Relaxed point defects in AgGaTe2 (I-42d)

Each is one defect in a periodic cell, named by the atoms that it adds and removes. Nearby atoms may have rearranged, and its site needn't be the most stable one. Unless it was free, the lattice is the bulk crystal's, which may come from another functional.

Ga in place of one Te atom (Ag12Ga13Te23, charge +1), loosely relaxed in r2SCAN:
48
Lattice="-9.5455 3.1818 -6.0641 -3.1818 9.5455 6.0641 3.1818 9.5455 -6.0641" pbc="T T T"
Ag -6.29 9.621 -9.163
Ga -3.397 12.621 -9.055
Ag -6.664 16.156 -8.863
Te -7.937 7.923 -7.697
Te -7.888 14.1 -7.603
Te -4.761 11.103 -7.427
Ga -6.552 6.329 -6.149
Ag -9.489 9.58 -6.122
Ag -9.455 15.866 -6.108
Ag -3.097 9.392 -5.974
Ga -6.327 12.666 -6.007
Ga -0.052 12.757 -6.04
Ga -7.661 4.475 -4.852
Te -4.992 7.857 -4.593
Te 1.457 7.943 -4.567
Te -4.864 14.324 -4.565
Te -7.813 17.49 -4.561
Te -7.863 11.141 -4.513
Te -1.474 11.131 -4.526
Ag -3.219 6.375 -3.065
Ga -6.344 9.537 -3.076
Ga -0.014 9.521 -3.044
Ag -3.184 12.744 -3.024
Ag -9.519 12.816 -3.032
Ga -6.349 15.897 -3.041
Te -4.796 4.576 -1.622
Te -1.502 1.806 -1.452
Te -7.891 8.041 -1.525
Te -1.616 8.061 -1.545
Te -4.779 11.016 -1.531
Te -11.028 11.06 -1.459
Te -1.528 14.421 -1.527
Te -7.942 14.474 -1.493
Te -4.714 17.365 -1.549
Ag -0.047 19.042 -0.053
Ag -6.26 6.299 -0.021
Ga -9.46 9.507 0.045
Ga -3.171 9.562 -0.021
Ag -6.393 12.68 -0.017
Ga -3.166 15.85 -0.035
Te -1.722 4.867 1.456
Te -4.65 7.99 1.522
Te -1.687 11.159 1.478
Te -4.683 14.31 1.479
Te -8.077 11.153 1.589
Ga -3.143 12.786 2.967
Ga -3.171 6.439 3.07
Ag -6.268 9.612 3.109

Ga in place of one Te atom (Ag12Ga13Te23, charge -1, atomic moments summing to 1.1 μB), relaxed in r2SCAN:
48
Lattice="-9.5455 3.1818 -6.0641 -3.1818 9.5455 6.0641 3.1818 9.5455 -6.0641" pbc="T T T"
Ga -3.457 12.791 -9.194
Ag -6.304 9.601 -9.135
Te -7.927 7.898 -7.662
Te -7.903 14.158 -7.586
Te -4.739 11.176 -7.499
Ag -9.497 9.543 -6.084
Ag -9.491 15.895 -6.067
Ag -9.514 3.25 -5.994
Ga -6.616 6.257 -5.993
Ag -3.112 9.477 -6.001
Ga -6.334 12.664 -6.045
Ga -7.973 4.776 -4.563
Te -4.943 7.908 -4.607
Te 1.469 7.963 -4.57
Te -4.867 14.317 -4.577
Te -7.794 17.501 -4.562
Te -7.843 11.139 -4.506
Te -1.44 11.146 -4.538
Ag -9.52 6.29 -3.117
Ga -6.326 9.506 -3.065
Ag -3.234 6.377 -3.033
Ga 0.006 9.534 -3.027
Ag -3.177 12.737 -3.029
Ag -9.519 12.769 -2.983
Ga -6.364 15.872 -3.032
Te -4.801 4.578 -1.593
Te -7.949 8.032 -1.571
Te -1.536 1.75 -1.504
Te -1.597 8.067 -1.523
Te -4.78 11.015 -1.518
Te -11.112 11.059 -1.456
Te -1.555 14.441 -1.519
Te -7.968 14.498 -1.477
Te -4.735 17.369 -1.546
Ag -6.297 6.339 -0.054
Ga -3.187 3.224 -0.026
Ga -9.473 9.545 0.003
Ga -3.171 9.561 -0.008
Ag -6.417 12.697 -0.015
Ga -3.184 15.886 -0.007
Te -1.688 4.793 1.508
Te -4.644 7.966 1.511
Te -1.696 11.149 1.512
Te -4.687 14.313 1.493
Te -8.111 11.161 1.568
Ga -3.138 6.403 3.048
Ag -6.329 9.591 3.047
Ga -3.162 12.787 3.011

Ga in place of one Te atom (Ag12Ga13Te23, charge -3), relaxed in r2SCAN:
48
Lattice="-9.5455 3.1818 -6.0641 -3.1818 9.5455 6.0641 3.1818 9.5455 -6.0641" pbc="T T T"
Ag -6.295 12.768 -11.988
Ag -6.319 9.577 -9.089
Te -7.914 7.846 -7.625
Te -4.709 11.25 -7.595
Te -7.942 14.172 -7.543
Ag -9.503 9.502 -6.069
Ga -6.318 12.645 -6.09
Ag -3.152 9.561 -6.023
Ag -9.507 15.938 -6.043
Ga -6.637 6.133 -5.871
Te -4.917 7.933 -4.632
Te 1.459 7.947 -4.562
Te -4.845 14.304 -4.612
Te -7.769 17.526 -4.561
Ga -8.165 4.814 -4.511
Te -7.827 11.128 -4.517
Te -1.407 11.152 -4.548
Ga -6.614 3.385 -3.329
Ag -9.561 6.322 -3.119
Ga -6.33 9.461 -3.068
Ga -6.339 15.862 -3.052
Ag -3.265 6.38 -3.014
Ga 0.013 9.539 -3.022
Ag -9.503 12.767 -2.972
Ag -3.143 12.751 -3.027
Te -4.791 4.539 -1.604
Te -7.967 8.001 -1.572
Te -1.501 1.666 -1.526
Te -1.591 8.059 -1.511
Te -4.773 11.007 -1.545
Te -7.94 14.522 -1.497
Te -1.564 14.49 -1.501
Te -4.752 17.378 -1.524
Te -11.12 11.106 -1.412
Ga -3.121 3.217 -0.081
Ag -6.271 6.317 -0.088
Ga -9.422 9.584 -0.006
Ga -3.182 9.558 -0.012
Ag -6.437 12.686 -0.028
Ga -3.222 15.882 0.031
Te -1.719 4.796 1.53
Te -4.662 7.965 1.48
Te -1.705 11.147 1.513
Te -4.72 14.284 1.522
Te -8.066 11.137 1.593
Ga -3.103 6.444 3.039
Ga -3.171 12.769 3.042
Ag -6.325 9.554 3.057

Ga in place of one Ag atom (Ag11Ga13Te24, charge +2), relaxed in r2SCAN:
48
Lattice="-9.5455 3.1818 -6.0641 -3.1818 9.5455 6.0641 3.1818 9.5455 -6.0641" pbc="T T T"
Ag -6.36 9.562 -9.102
Ga -3.198 12.628 -9.057
Te -7.974 7.87 -7.595
Te -7.934 14.223 -7.566
Te -4.799 11.221 -7.529
Ga -6.36 6.382 -6.161
Ag -9.548 9.575 -6.051
Ag -9.521 15.921 -6.052
Ag -3.218 9.486 -6.024
Ga -6.381 12.732 -6.036
Ga -0.047 12.729 -5.988
Ga -6.345 19.084 -5.993
Te -7.893 4.722 -4.589
Te 1.533 8.015 -4.597
Te -4.885 14.33 -4.567
Te -4.957 7.901 -4.523
Te -7.865 11.148 -4.527
Te -1.516 11.118 -4.537
Te -7.844 17.509 -4.526
Ag -9.575 6.367 -3.058
Ga -0.098 15.924 -3.079
Ag -3.194 6.366 -3.03
Ga -6.389 9.556 -3.033
Ga 0.004 9.625 -3.008
Ag -3.218 12.733 -3.033
Ag -9.551 12.755 -3.006
Ga -6.352 15.9 -3.048
Ag -3.167 19.066 -3.016
Te -1.563 8.066 -1.565
Te -1.533 1.662 -1.476
Te -4.765 4.617 -1.545
Te -8.009 8.094 -1.538
Te -4.786 11.019 -1.523
Te -11.197 11.077 -1.482
Te -7.932 14.424 -1.516
Te -1.58 14.407 -1.536
Te -4.783 17.385 -1.511
Ga -3.165 9.548 -0.061
Ga -3.174 15.886 -0.081
Ag -6.374 6.361 -0.039
Ga -12.723 12.731 -0.003
Ag -6.309 12.755 0.024
Te -1.722 4.811 1.519
Te -4.676 7.979 1.453
Te -1.677 11.113 1.474
Te -8.032 11.151 1.528
Te -4.605 14.346 1.547
Ga -3.089 12.718 2.978

One interstitial Ag atom (Ag25Ga24Te48, charge +1), loosely relaxed in r2SCAN:
97
Lattice="-9.5455 -9.5455 -6.0641 9.5455 -9.5455 -6.0641 6.3636 -6.3636 12.1282" pbc="T T T"
Te 1.714 -17.484 -10.617
Ag -0.003 -15.91 -9.1
Te -4.773 -14.198 -7.576
Te 1.583 -14.202 -7.583
Te 1.622 -20.53 -7.538
Ag 3.157 -15.921 -6.077
Ga -6.349 -12.705 -6.086
Ga -0.015 -12.733 -6.076
Ga 6.288 -12.661 -6.129
Ag 3.142 -9.526 -6.052
Te -1.475 -14.321 -4.552
Te 4.868 -14.315 -4.551
Te 1.453 -11.147 -4.556
Te 7.801 -11.095 -4.578
Te -1.478 -7.953 -4.556
Te 4.884 -7.954 -4.559
Te 4.889 -20.679 -4.545
Te 1.46 -17.493 -4.538
Ag 8.077 -14.336 -4.535
Te -4.89 -11.137 -4.549
Ga -0.022 -9.561 -3.051
Ga -6.364 -9.537 -3.056
Ag 3.151 -19.113 -3.041
Ga 6.287 -15.972 -2.972
Ga -0.015 -15.904 -3.025
Ag -3.188 -12.738 -3.039
Ag 3.152 -12.717 -3.018
Ag 9.603 -12.603 -3.001
Ga 6.336 -9.511 -3.001
Ag -3.193 -6.383 -3.044
Ag 3.191 -6.346 -3.043
Te 1.623 -8.114 -1.561
Te 4.772 -23.74 -1.525
Te -1.598 -17.383 -1.516
Te 4.715 -17.42 -1.47
Te 7.934 -14.455 -1.493
Te 1.58 -14.439 -1.512
Te -1.589 -11.036 -1.524
Te 4.763 -11.015 -1.514
Te -4.784 -8.076 -1.522
Te 7.956 -8.064 -1.513
Te -1.603 -4.636 -1.527
Ag 6.363 -19.118 0.014
Ga 3.142 -15.901 0.034
Ga 9.584 -15.934 0.019
Ag -0.003 -12.733 0.007
Ag 6.341 -12.705 0.024
Ga -3.205 -9.578 -0.043
Ga 3.181 -9.562 0.026
Ga 9.527 -9.53 0.021
Ag 0.075 -6.497 -0.018
Ag 6.36 -6.363 0.006
Te 4.641 -20.692 1.52
Te 1.69 -17.508 1.529
Te 8.061 -17.497 1.503
Te -1.715 -14.321 1.51
Te 4.647 -14.324 1.52
Te 11.011 -14.31 1.523
Te 1.706 -11.152 1.519
Te 8.067 -11.135 1.523
Te 4.657 -7.96 1.516
Te 1.745 -4.773 1.521
Te -1.744 -8.001 1.55
Ga 3.178 -19.094 3.032
Ga 9.517 -19.112 3.006
Ag -0.004 -15.894 3.028
Ag 6.35 -15.916 3.034
Ag 12.734 -15.899 3.017
Ga -3.177 -12.733 3.025
Ga 3.186 -12.729 3.039
Ga 9.533 -12.727 3.042
Ag 6.361 -9.547 3.037
Ag 0.02 -9.58 3.055
Ga 3.205 -6.388 3.054
Te 4.762 -17.624 4.545
Te 11.074 -17.578 4.502
Te 1.597 -14.202 4.544
Te 7.935 -14.197 4.54
Te 4.765 -11.252 4.545
Te 1.601 -7.851 4.549
Te -1.595 -11.267 4.552
Te 11.121 -11.263 4.555
Te 4.773 -4.896 4.551
Ag -3.163 -15.878 6.05
Ag 3.183 -15.91 6.062
Ga 0.014 -12.729 6.053
Ga 6.35 -12.725 6.052
Ga 12.726 -12.727 6.055
Ag 3.188 -9.551 6.072
Ag 9.533 -9.545 6.067
Ga 6.366 -6.367 6.061
Ag 3.191 -3.199 6.078
Te 1.476 -11.137 7.577
Te 7.831 -11.145 7.571
Te 4.895 -7.957 7.582
Ga 6.402 -9.525 9.077
Te 7.958 -8.057 10.613

One Ag vacancy (Ag23Ga24Te48, charge -1), relaxed in r2SCAN:
95
Lattice="-9.5455 -9.5455 -6.0641 9.5455 -9.5455 -6.0641 6.3636 -6.3636 12.1282" pbc="T T T"
Te 1.646 -17.642 -10.778
Ag 0.071 -15.999 -9.196
Te 1.592 -20.56 -7.605
Te -4.782 -14.194 -7.572
Te 1.581 -14.217 -7.625
Ga 0 -19.088 -6.096
Ag 3.184 -15.895 -6.075
Ga -6.392 -12.692 -6.101
Ga -0.001 -12.747 -6.091
Ag 3.198 -9.557 -6.069
Ga 6.41 -12.704 -6.032
Te 7.903 -11 -4.715
Te 1.467 -17.496 -4.558
Te -1.474 -14.323 -4.553
Te 4.904 -14.31 -4.551
Te 1.467 -11.152 -4.564
Te -1.472 -7.959 -4.557
Te 4.887 -20.689 -4.542
Te -4.892 -11.15 -4.543
Te 4.892 -7.949 -4.544
Ag 9.476 -12.638 -3.127
Ga 6.397 -9.593 -3.091
Ga -6.395 -9.507 -3.088
Ag 3.18 -19.086 -3.032
Ga -0.009 -15.919 -3.032
Ga 6.362 -15.9 -3.023
Ag -3.186 -12.737 -3.027
Ag 3.175 -12.736 -3.03
Ga -0.005 -9.559 -3.041
Ag -3.187 -6.361 -3.039
Ag 3.176 -6.37 -3.026
Te -1.603 -17.379 -1.505
Te 4.769 -17.373 -1.498
Te 1.572 -14.441 -1.508
Te 7.978 -14.413 -1.541
Te -1.591 -11.022 -1.509
Te 4.787 -11.024 -1.532
Te -4.787 -8.076 -1.535
Te 1.576 -8.083 -1.515
Te 7.95 -8.078 -1.546
Te -1.595 -4.662 -1.52
Te 4.912 -23.805 -1.358
Ag 0.003 -19.087 0.009
Ag 6.365 -19.104 0.011
Ga 3.158 -15.912 0.02
Ga 9.564 -15.887 -0.006
Ag -0.015 -12.736 0.034
Ag 6.368 -12.734 0
Ag 12.717 -12.717 -0.009
Ga 3.192 -9.551 -0.019
Ga -3.202 -9.548 -0.007
Ag 0.006 -6.353 0.017
Ag 6.368 -6.377 -0.012
Te 4.643 -20.7 1.52
Te 8.089 -17.49 1.504
Te -1.721 -14.322 1.55
Te 4.646 -14.316 1.519
Te 11.044 -14.327 1.539
Te 1.72 -11.128 1.514
Te 8.082 -11.132 1.51
Te -1.724 -7.957 1.516
Te 4.649 -7.959 1.511
Te 1.719 -4.758 1.527
Te 1.685 -17.486 1.554
Ga 3.174 -19.108 3.025
Ga 9.562 -19.086 3.029
Ag 6.366 -15.91 3.033
Ga 3.171 -12.732 3.045
Ga 9.559 -12.722 3.028
Ag 0.005 -9.536 3.034
Ag 6.357 -9.549 3.032
Ga 3.183 -6.357 3.03
Ag -0.096 -15.986 3.128
Ag 12.81 -15.835 3.125
Ga -3.227 -12.752 3.084
Te 4.762 -17.626 4.543
Te 11.158 -17.63 4.539
Te 1.567 -14.193 4.541
Te -1.584 -11.252 4.537
Te 7.961 -14.19 4.55
Te 4.768 -11.257 4.555
Te 11.143 -11.259 4.554
Te 1.605 -7.832 4.555
Te 4.775 -4.902 4.561
Ga 12.754 -12.766 6.026
Ag 3.161 -15.905 6.056
Ga -0.047 -12.754 6.098
Ga 6.372 -12.716 6.073
Ag 3.191 -9.538 6.09
Ga 6.354 -6.365 6.101
Te 1.456 -11.148 7.569
Te 7.833 -11.124 7.598
Te 4.889 -7.956 7.613
Ga 6.4 -9.519 9.153
Te 7.811 -8.017 10.774
